Relaxed surfaces of Co2SiO4 (Imma)

Miller indices refer to the conventional cell with roughly a = 5.8 Å, b = 11.5 Å, c = 8.3 Å. A slab's termination, or an adsorbate's site, needn't be the most stable one. Unless it was free, the lattice is the bulk crystal's, which may come from another functional.

A (110) slab (32 Co, 64 O and 16 Si atoms), relaxed in r2SCAN:
112
Lattice="8.3059 0 0 0.0376 12.8476 0 0 0 25.4447" pbc="T T F"
O 4.255 4.247 6.986
O 6.473 9.422 7.332
O 0.502 10.871 7.336
O 2.303 2.516 7.601
Co 5.336 5.49 7.745
Si 3.29 3.632 8.107
Co 5.218 8.383 8.128
Si 7.5 10.357 8.103
Co 1.712 0.853 8.189
O 4.071 6.898 8.226
O 8.171 0.717 8.352
Co 1.705 10.447 8.739
O 2.37 4.988 8.768
O 6.784 5.134 8.813
O 6.539 11.606 8.807
O 2.715 12.052 8.854
Co 0.391 4.894 9.077
Co 4.549 11.47 9.153
O 4.208 3.114 9.41
Si 3.102 6.37 9.434
O 8.264 9.623 9.419
Si 7.296 0.099 9.498
O 4.338 9.557 9.506
Co 6.365 3.195 9.565
O 0.046 3.112 9.707
O 2.001 7.465 9.878
O 6.137 1.16 10.033
Co 8.31 7.742 10.111
O 6.185 7.887 10.128
Co 4.057 1.257 10.209
O 2.044 1.448 10.345
O 4.059 5.835 10.664
Co 6.248 5.851 10.695
Si 5.172 8.985 10.796
Co 2.16 12.252 10.843
O 8.216 12.313 10.75
Si 0.972 2.536 10.885
O 0.073 5.8 10.867
O 4.299 12.209 10.992
Co 3.976 3.872 11.367
O 6.011 3.918 11.414
Co 8.188 10.352 11.405
O 1.815 3.888 11.474
O 5.997 10.297 11.473
O 1.874 10.406 11.507
Co 2.096 8.458 11.881
O 4.207 8.402 11.961
Co 6.207 1.932 12.09
O 0.036 1.958 12.096
Si 0.992 5.228 12.094
O 8.249 8.364 12.057
O 4.144 1.897 12.175
Si 5.209 11.606 12.202
O 2.031 6.367 12.613
Co 4.158 6.479 12.679
O 6.285 6.623 12.687
Co 0.033 0.024 12.767
O 2.159 0.135 12.832
O 6.249 12.727 12.758
Si 7.325 7.744 13.244
O 4.155 4.545 13.349
O 0.047 4.605 13.272
Si 3.199 1.274 13.351
Co 6.29 4.57 13.355
O 4.285 10.986 13.389
O 8.326 10.948 13.484
Co 2.131 10.891 13.565
O 2.354 8.943 13.94
O 2.376 2.614 13.972
O 6.486 2.584 14.031
Co 4.346 8.999 14.04
O 6.536 9.053 13.972
Co 0.216 2.63 14.078
O 8.235 7.141 14.454
O 4.117 0.702 14.579
Si 3.219 3.967 14.56
Co 2.067 7.097 14.601
Si 7.361 10.365 14.649
Co 6.248 0.652 14.75
O 4.318 7.038 14.696
O 0.132 0.668 14.781
O 2.147 5.055 15.101
Co 0.135 5.247 15.238
O 6.348 11.463 15.317
Co 4.223 11.606 15.336
O 6.36 5.342 15.412
O 2.226 11.886 15.567
O 4.145 3.39 15.738
Co 6.132 3.308 15.88
Si 5.202 6.403 15.947
O 8.194 9.793 15.939
Si 1.088 0.133 16.011
O 8.29 3.389 16.037
O 4.27 9.725 16.03
Co 7.986 7.88 16.292
Co 3.8 1.608 16.368
O 5.713 1.369 16.631
O 1.51 7.293 16.592
O 5.997 7.743 16.638
O 1.821 1.515 16.678
Co 2.526 8.893 16.711
O 4.327 5.785 17.093
O 0.156 12.453 17.22
Si 0.901 2.871 17.339
Co 2.48 5.648 17.257
Si 5.036 8.992 17.345
Co 7.317 10.967 17.317
Co 7.16 1.014 17.699
O 1.89 3.985 17.845
O 3.731 8.475 18.113
O 6.064 9.927 18.114
O 8.243 2.255 18.46

A (100) slab (32 Co, 64 O and 16 Si atoms), relaxed in r2SCAN:
112
Lattice="8.3059 0 0 0.0376 11.5001 0 0 0 25.5095" pbc="T T F"
O 4.327 1.438 7.103
O 4.35 4.328 7.101
O 3.993 7.172 7.101
O 4.017 10.062 7.103
Co 3.163 2.897 7.23
Co 5.181 8.603 7.23
O 6.397 0.2 8.434
Si 5.265 1.385 8.377
O 1.666 2.888 8.385
O 6.15 2.873 8.447
Si 5.287 4.373 8.376
O 6.42 5.55 8.446
O 1.923 5.95 8.446
Si 3.056 7.127 8.376
O 2.194 8.627 8.447
O 6.677 8.612 8.385
Si 3.079 10.115 8.377
O 1.947 11.3 8.434
Co 0 0 8.668
Co 0.019 5.75 8.688
Co 8.105 2.875 8.762
Co 0.238 8.625 8.762
Co 2.128 1.384 9.76
O 4.322 1.405 9.757
Co 2.185 4.332 9.796
O 4.335 4.35 9.756
O 4.008 7.15 9.756
Co 6.159 7.168 9.796
O 4.021 10.095 9.757
Co 6.215 10.116 9.76
O 8.298 1.413 10.083
O 8.318 4.323 10.091
O 0.026 7.177 10.091
O 0.046 10.087 10.083
O 2.368 2.849 11.238
Co 4.397 2.871 11.217
Co 4.172 5.75 11.243
Co 3.946 8.629 11.217
O 5.975 8.651 11.238
Co 4.153 0 11.25
O 6.297 0.135 11.339
O 6.316 5.606 11.34
O 2.028 5.894 11.34
O 2.047 11.365 11.339
Si 7.335 1.381 11.411
O 6.541 2.872 11.371
Si 7.352 4.358 11.414
Si 0.991 7.142 11.414
O 1.803 8.628 11.371
Si 1.008 10.119 11.411
Co 2.119 4.294 12.748
Co 6.225 7.206 12.748
O 4.201 1.421 12.761
O 8.258 1.407 12.758
Co 2.053 1.456 12.767
O 4.22 4.343 12.757
O 8.276 4.329 12.754
O 0.067 7.171 12.754
O 4.124 7.157 12.757
Co 6.29 10.044 12.767
O 0.086 10.093 12.758
O 4.142 10.079 12.761
Si 5.125 1.392 14.101
O 5.937 2.878 14.144
Si 5.142 4.369 14.104
Si 3.201 7.131 14.104
O 2.407 8.622 14.144
Si 3.218 10.108 14.101
O 6.162 0.144 14.175
O 6.181 5.615 14.176
O 2.163 5.885 14.176
O 2.182 11.356 14.175
Co 0 0 14.272
O 1.804 2.901 14.277
Co 8.08 2.879 14.298
Co 0.019 5.75 14.265
Co 0.263 8.621 14.298
O 6.54 8.599 14.277
O 4.16 1.427 15.424
O 4.18 4.337 15.432
O 4.164 7.163 15.432
O 4.184 10.074 15.424
Co 1.987 1.418 15.719
Co 6.356 10.082 15.719
O 8.142 1.4 15.759
O 8.156 4.345 15.758
Co 2.044 4.366 15.755
Co 6.3 7.134 15.755
O 0.188 7.155 15.758
O 0.201 10.1 15.759
Co 4.153 0 16.827
Co 4.372 2.875 16.753
Co 4.172 5.75 16.847
Co 3.971 8.625 16.753
O 6.057 0.2 17.069
Si 7.19 1.377 17.139
O 2.506 2.862 17.13
O 6.328 2.877 17.068
Si 7.213 4.365 17.138
O 6.081 5.55 17.081
O 2.263 5.95 17.081
Si 1.131 7.135 17.138
O 2.016 8.623 17.068
O 5.838 8.638 17.13
Si 1.153 10.123 17.139
O 2.286 11.3 17.069
Co 1.009 2.853 18.285
Co 7.335 8.647 18.285
O 8.128 1.422 18.414
O 8.151 4.312 18.412
O 0.193 7.189 18.412
O 0.216 10.078 18.414

A (010) slab (16 Co, 32 O and 8 Si atoms), relaxed in r2SCAN with the first 22 atoms held:
56
Lattice="5.7278 0 0 0 8.3059 0 0 0 25.5201" pbc="T T F"
Co 1.449 2.116 11.336
Co 4.279 2.116 11.336
O 1.357 4.223 11.349
O 4.371 4.223 11.349
O 1.512 8.275 11.337
O 4.215 8.275 11.337
Si 0 5.14 11.37
Si 2.864 7.356 11.357
O 0 6.191 12.612
O 2.864 6.302 12.598
Co 0 0.019 12.76
Co 2.864 4.172 12.76
O 2.864 2.041 12.922
O 0 2.153 12.908
O 1.512 0.068 14.183
O 4.215 0.068 14.183
Si 2.864 0.987 14.163
Si 0 3.204 14.15
O 1.357 4.12 14.171
O 4.371 4.12 14.171
Co 1.449 6.228 14.184
Co 4.279 6.228 14.184
Co 0.952 7.189 6.88
O 2.722 6.602 7.109
O 5.483 5.888 7.156
O 1.585 0.186 8.311
O 4.306 0.131 8.406
O 1.285 4.023 8.428
Si 5.65 4.919 8.406
Si 2.968 7.527 8.38
O 4.346 3.956 8.483
Co 1.393 2.122 8.622
Co 4.3 2.055 8.641
Co 2.824 4.42 9.715
O 5.713 5.882 9.844
O 2.875 6.631 9.824
Co 0.024 8.049 9.822
O 2.851 2.302 9.925
O 0.019 1.784 9.981
O 5.712 6.505 15.549
O 2.877 5.982 15.591
O 2.848 1.741 15.679
O 0.014 2.488 15.687
Co 2.881 3.921 15.727
Co 5.681 0.272 15.8
Co 1.417 6.252 16.875
Co 4.288 6.32 16.903
Si 2.78 0.795 17.119
Si 0.095 3.397 17.12
O 1.42 4.324 17.102
O 1.469 8.148 17.057
O 4.145 8.21 17.117
O 4.44 4.368 17.163
O 2.616 1.784 18.357
O 5.569 2.503 18.411
Co 3.799 3.095 18.616
